Relaxed structures: AlAs/In0.5625Al0.4375As on GaAs0.5625Sb0.4375(001)

Each layer is strained to the substrate's lattice, and an alloy is one quasirandom cell.

Bulk AlAs, strained in its (001) plane (AlAs), relaxed in r2SCAN+rVV10:
{"group": "I-4m2", "cell": {"a": 4.137, "c": 5.476}, "sites": [["Al", "2a", 0, 0, 0], ["As", "2d", 0, 0.5, 0.75]]}

Bulk In0.5625Al0.4375As, strained in its (001) plane (7 Al, 16 As and 9 In atoms), relaxed in r2SCAN+rVV10:
32
Lattice="8.2746 0 0 0 8.2746 0 0 0 11.8819" pbc="T T T"
Al 4.173 4.17 0.791
In 8.24 4.171 0.799
In 4.173 8.237 0.796
In 8.236 8.233 0.802
As 2.168 4.251 2.205
As 6.106 4.139 2.319
As 2.068 8.168 2.345
As 6.203 0 2.458
In 2.083 2.119 3.74
Al 6.19 2.116 3.745
Al 2.083 6.158 3.733
Al 6.19 6.16 3.739
As 4.137 6.104 5.11
As 8.273 6.091 5.085
As 4.248 2.166 5.223
As 8.165 2.174 5.197
Al 4.168 4.171 6.629
Al 8.242 4.17 6.625
In 4.172 8.238 6.628
In 8.235 8.237 6.626
As 2.07 4.142 7.938
As 2.076 0.004 8.142
As 6.204 4.253 8.053
As 6.193 8.172 8.258
In 2.093 2.133 9.627
In 6.185 2.129 9.627
In 2.092 6.149 9.628
Al 6.188 6.155 9.627
As 8.168 6.191 11.05
As 4.25 6.091 11.141
As 0.003 2.073 11.166
As 4.139 2.175 11.257

A superlattice of the two layers (35 Al, 48 As and 13 In atoms), relaxed in r2SCAN:
96
Lattice="8.2746 0 0 0 8.2746 0 0 0 34.2496" pbc="T T T"
Al 8.261 4.152 0.639
Al 8.261 8.259 0.612
Al 4.151 4.153 0.654
Al 4.15 8.26 0.652
As 2.065 4.138 2
As 6.21 4.154 2.032
As 2.059 8.273 1.989
As 6.215 8.257 2.021
Al 2.065 2.067 3.369
Al 6.209 2.067 3.376
Al 2.065 6.207 3.373
Al 6.21 6.207 3.406
As 0.002 2.068 4.749
As 4.135 2.067 4.744
As 0.008 6.207 4.761
As 4.129 6.207 4.755
Al 0.003 0.002 6.123
Al 4.134 0.002 6.122
Al 0.003 4.135 6.123
Al 4.134 4.135 6.122
As 2.068 0.001 7.494
As 6.207 0 7.49
As 2.067 4.136 7.497
As 6.208 4.137 7.493
Al 2.066 2.066 8.864
Al 6.209 2.066 8.863
Al 2.066 6.208 8.865
Al 6.209 6.208 8.865
As 0.002 2.061 10.241
As 4.136 2.068 10.224
As 0.001 6.212 10.246
As 4.137 6.206 10.229
Al 0.002 0.002 11.633
Al 4.136 0.003 11.595
Al 0.003 4.134 11.603
Al 4.135 4.134 11.593
As 2.091 0.002 12.995
As 6.184 0.008 12.983
As 2.073 4.134 12.972
As 6.202 4.129 12.959
Al 6.187 6.196 14.324
Al 2.09 2.078 14.362
Al 6.186 2.079 14.356
Al 2.09 6.195 14.353
As 8.261 6.218 15.636
As 8.273 2.053 15.669
As 4.155 6.119 15.732
As 4.14 2.155 15.764
In 8.253 4.149 17.219
Al 4.154 4.152 17.22
In 4.157 8.26 17.268
In 8.251 8.258 17.27
As 6.106 4.135 18.736
As 2.164 4.229 18.656
As 2.067 8.185 18.828
As 6.204 0.004 18.907
In 2.083 2.125 20.225
Al 6.19 2.122 20.19
Al 2.082 6.15 20.178
Al 6.19 6.154 20.175
As 8.27 6.087 21.532
As 4.139 6.098 21.554
As 4.259 2.167 21.685
As 8.155 2.176 21.66
Al 4.171 4.173 23.085
Al 8.24 4.172 23.081
In 4.173 8.232 23.085
In 8.231 8.232 23.084
As 2.07 4.144 24.391
As 6.204 4.257 24.509
As 2.075 0.005 24.605
As 6.191 8.171 24.725
In 2.094 2.14 26.09
In 6.187 2.137 26.089
In 2.092 6.146 26.092
Al 6.19 6.15 26.09
As 8.167 6.173 27.515
As 0.002 2.089 27.636
As 4.254 6.077 27.605
As 4.141 2.19 27.725
In 4.176 8.235 29.116
In 8.232 8.229 29.127
Al 4.176 4.173 29.166
In 8.236 4.172 29.181
As 2.171 4.263 30.59
As 6.101 4.142 30.72
As 2.07 8.156 30.651
As 6.2 8.273 30.78
In 2.088 2.087 32.06
Al 6.186 2.083 32.108
Al 2.088 6.193 32.099
Al 6.187 6.195 32.112
As 8.187 2.083 33.54
As 0.002 6.189 33.467
As 4.135 6.207 33.509
As 4.225 2.069 33.582
